Relaxed structures: P4/nmm NdOCl(001) on P63/mmc CaIn2P2(0001)

5 cells of NdOCl(001) on 6 of CaIn2P2(0001), with [100] along [11-20]; the film is strained by +4.0% and +0.1% in the plane and −2.2% along its normal. The learned potential PET-MAD placed the film on the substrate, for up to three pairs of terminations. DFT then relaxed up to 6 Å on each side of the interface, with the rest of the substrate held and the rest of the film rigid, and the same atoms of each slab alone.

The interface (18 Ca, 30 Cl, 36 In, 30 Nd, 30 O and 36 P atoms), relaxed in r2SCAN+rVV10:
180
Lattice="4.0356 0 0 0 20.9696 0 0 0 57.6" pbc="T T F"
In 2.017 1.164 6.534
In 0 4.659 6.534
In 2.017 8.154 6.534
In 0 11.649 6.534
In 2.017 15.144 6.534
In 0 18.639 6.534
P 0.001 2.332 7.79
P 2.019 5.827 7.79
P 0.001 9.322 7.79
P 2.019 12.817 7.79
P 0.001 16.312 7.79
P 2.019 19.807 7.79
Ca 0.002 0.003 9.518
Ca 2.019 3.498 9.518
Ca 0.002 6.993 9.518
Ca 2.019 10.488 9.518
Ca 0.002 13.982 9.518
Ca 2.019 17.477 9.518
P 2.018 1.165 11.335
P 0 4.66 11.335
P 2.018 8.155 11.335
P 0 11.65 11.335
P 2.018 15.145 11.335
P 0 18.64 11.335
In 0 2.33 12.512
In 2.018 5.825 12.512
In 0 9.32 12.512
In 2.018 12.815 12.512
In 0 16.31 12.512
In 2.018 19.805 12.512
In 0 2.33 15.292
In 2.018 5.825 15.292
In 0 9.32 15.292
In 2.018 12.815 15.292
In 0 16.31 15.292
In 2.018 19.805 15.292
P 2.018 1.165 16.468
P 0 4.66 16.468
P 2.018 8.155 16.468
P 0 11.65 16.468
P 2.018 15.145 16.468
P 0 18.64 16.468
Ca 0 0 18.257
Ca 2.018 3.495 18.257
Ca 0 6.99 18.257
Ca 2.018 10.485 18.257
Ca 0 13.98 18.257
Ca 2.018 17.475 18.257
P 0 2.33 20.046
P 2.018 5.825 20.046
P 0 9.32 20.046
P 2.018 12.815 20.046
P 0 16.31 20.046
P 2.018 19.805 20.046
In 2.018 1.165 21.223
In 0 4.66 21.223
In 2.018 8.155 21.223
In 0 11.65 21.223
In 2.018 15.145 21.223
In 0 18.64 21.223
In 2.018 1.165 24.003
In 0 4.66 24.003
In 2.018 8.155 24.003
In 0 11.65 24.003
In 2.018 15.145 24.003
In 0 18.64 24.003
P 0 2.33 25.18
P 2.018 5.825 25.18
P 0 9.32 25.18
P 2.018 12.815 25.18
P 0 16.31 25.18
P 2.018 19.805 25.18
Ca 2.018 3.542 26.898
Ca 0 6.965 27.025
Ca 2.018 10.529 27
Ca 0 13.948 26.964
Ca 2.018 17.539 27.018
Ca 0 20.917 26.951
P 0.001 4.691 28.639
P 2.018 1.152 28.656
P 0.001 11.7 28.754
P 2.019 15.059 28.816
P 0.001 18.72 28.881
P 2.019 7.967 29.135
In 0.001 2.378 29.531
In 0.001 16.343 29.642
In 0.001 9.377 29.693
In 2.019 5.357 30.335
In 2.019 12.727 30.299
In 2.02 19.966 30.322
Cl 0.002 2.214 32.17
Cl 0.003 15.357 32.204
Cl 0.003 10.193 32.3
Cl 0.003 6.716 32.535
Cl 0.003 18.731 32.652
Nd 2.022 0.032 33.712
Nd 2.022 4.37 33.699
Nd 2.022 12.672 33.738
Nd 2.022 8.463 33.866
Nd 2.022 16.918 33.899
O 2.022 2.208 34.779
O 0.004 12.684 34.832
O 0.004 0.121 34.869
O 0.004 4.303 34.852
O 2.022 10.613 34.891
O 2.022 14.748 34.872
O 2.022 6.378 34.961
O 2.022 19.006 34.997
O 0.004 8.512 35.057
O 0.004 16.852 35.08
Nd 0.004 2.209 35.971
Nd 0.004 6.367 36.102
Nd 0.004 10.598 36.085
Nd 0.004 14.762 36.083
Nd 0.004 19.016 36.12
Cl 2.022 0.107 37.385
Cl 2.022 4.301 37.385
Cl 2.022 8.495 37.385
Cl 2.022 12.689 37.385
Cl 2.022 16.883 37.385
Cl 0.004 2.204 39.093
Cl 0.004 6.398 39.093
Cl 0.004 10.592 39.093
Cl 0.004 14.786 39.093
Cl 0.004 18.98 39.093
Nd 2.022 0.108 40.403
Nd 2.022 4.302 40.403
Nd 2.022 8.495 40.403
Nd 2.022 12.689 40.403
Nd 2.022 16.883 40.403
O 2.022 2.204 41.531
O 2.022 6.398 41.531
O 2.022 10.592 41.531
O 2.022 14.786 41.531
O 2.022 18.98 41.531
O 0.004 0.107 41.56
O 0.004 4.301 41.56
O 0.004 8.495 41.56
O 0.004 12.689 41.56
O 0.004 16.883 41.56
Nd 0.004 2.204 42.687
Nd 0.004 6.398 42.687
Nd 0.004 10.592 42.687
Nd 0.004 14.786 42.687
Nd 0.004 18.98 42.687
Cl 2.022 0.107 43.998
Cl 2.022 4.301 43.998
Cl 2.022 8.495 43.998
Cl 2.022 12.689 43.998
Cl 2.022 16.883 43.998
Cl 0.004 2.204 45.706
Cl 0.004 6.398 45.706
Cl 0.004 10.592 45.706
Cl 0.004 14.786 45.706
Cl 0.004 18.98 45.706
Nd 2.024 0.109 47.08
Nd 2.024 4.303 47.08
Nd 2.024 8.497 47.08
Nd 2.024 12.691 47.08
Nd 2.024 16.885 47.08
O 0.009 0.108 48.286
O 2.026 2.205 48.274
O 0.009 4.302 48.286
O 2.026 6.398 48.274
O 0.009 8.496 48.286
O 2.026 10.592 48.274
O 0.009 12.69 48.286
O 2.026 14.786 48.274
O 0.009 16.884 48.286
O 2.026 18.98 48.274
Nd 0.006 2.203 49.487
Nd 0.006 6.397 49.487
Nd 0.006 10.591 49.487
Nd 0.006 14.785 49.487
Nd 0.006 18.979 49.487
Cl 2.02 0.108 50.897
Cl 2.02 4.302 50.897
Cl 2.02 8.496 50.897
Cl 2.02 12.69 50.897
Cl 2.02 16.884 50.897

The strained slab of P4/nmm NdOCl(001) alone (30 Cl, 30 Nd and 30 O atoms), relaxed in r2SCAN+rVV10:
90
Lattice="4.0356 0 0 0 20.9696 0 0 0 32" pbc="T T F"
Cl 0.004 2.212 6.827
Cl 0.004 6.405 6.827
Cl 0.004 10.599 6.827
Cl 0.004 14.793 6.827
Cl 0.004 18.987 6.827
Nd 2.023 0.115 8.228
Nd 2.023 4.309 8.228
Nd 2.023 8.502 8.228
Nd 2.023 12.696 8.228
Nd 2.023 16.89 8.228
O 0.005 0.115 9.386
O 2.022 2.212 9.362
O 0.005 4.309 9.386
O 2.022 6.405 9.362
O 0.005 8.502 9.386
O 2.022 10.599 9.362
O 0.005 12.696 9.386
O 2.022 14.793 9.362
O 0.005 16.89 9.386
O 2.022 18.987 9.362
Nd 0.005 2.212 10.52
Nd 0.005 6.405 10.52
Nd 0.005 10.599 10.52
Nd 0.005 14.793 10.52
Nd 0.005 18.987 10.52
Cl 2.022 0.115 11.839
Cl 2.022 4.308 11.839
Cl 2.022 8.502 11.839
Cl 2.022 12.696 11.839
Cl 2.022 16.89 11.839
Cl 0.004 2.211 13.547
Cl 0.004 6.405 13.547
Cl 0.004 10.599 13.547
Cl 0.004 14.793 13.547
Cl 0.004 18.987 13.547
Nd 2.022 0.115 14.857
Nd 2.022 4.309 14.857
Nd 2.022 8.503 14.857
Nd 2.022 12.697 14.857
Nd 2.022 16.89 14.857
O 0.004 0.115 16.013
O 2.022 2.212 15.985
O 0.004 4.309 16.013
O 2.022 6.405 15.985
O 0.004 8.502 16.013
O 2.022 10.6 15.985
O 0.004 12.696 16.013
O 2.022 14.793 15.985
O 0.004 16.89 16.013
O 2.022 18.987 15.985
Nd 0.004 2.212 17.141
Nd 0.004 6.406 17.141
Nd 0.004 10.6 17.141
Nd 0.004 14.793 17.141
Nd 0.004 18.987 17.141
Cl 2.022 0.115 18.452
Cl 2.022 4.308 18.452
Cl 2.022 8.502 18.452
Cl 2.022 12.696 18.452
Cl 2.022 16.89 18.452
Cl 0.004 2.211 20.16
Cl 0.004 6.405 20.16
Cl 0.004 10.599 20.16
Cl 0.004 14.793 20.16
Cl 0.004 18.987 20.16
Nd 2.024 0.116 21.533
Nd 2.024 4.31 21.533
Nd 2.024 8.504 21.533
Nd 2.024 12.698 21.533
Nd 2.024 16.892 21.533
O 0.009 0.116 22.74
O 2.026 2.212 22.727
O 0.009 4.309 22.74
O 2.026 6.406 22.727
O 0.009 8.503 22.74
O 2.026 10.6 22.727
O 0.009 12.697 22.74
O 2.026 14.794 22.727
O 0.009 16.891 22.74
O 2.026 18.988 22.727
Nd 0.007 2.21 23.94
Nd 0.007 6.404 23.94
Nd 0.007 10.598 23.94
Nd 0.007 14.792 23.94
Nd 0.007 18.986 23.94
Cl 2.02 0.115 25.351
Cl 2.02 4.309 25.351
Cl 2.02 8.503 25.351
Cl 2.02 12.697 25.351
Cl 2.02 16.891 25.351
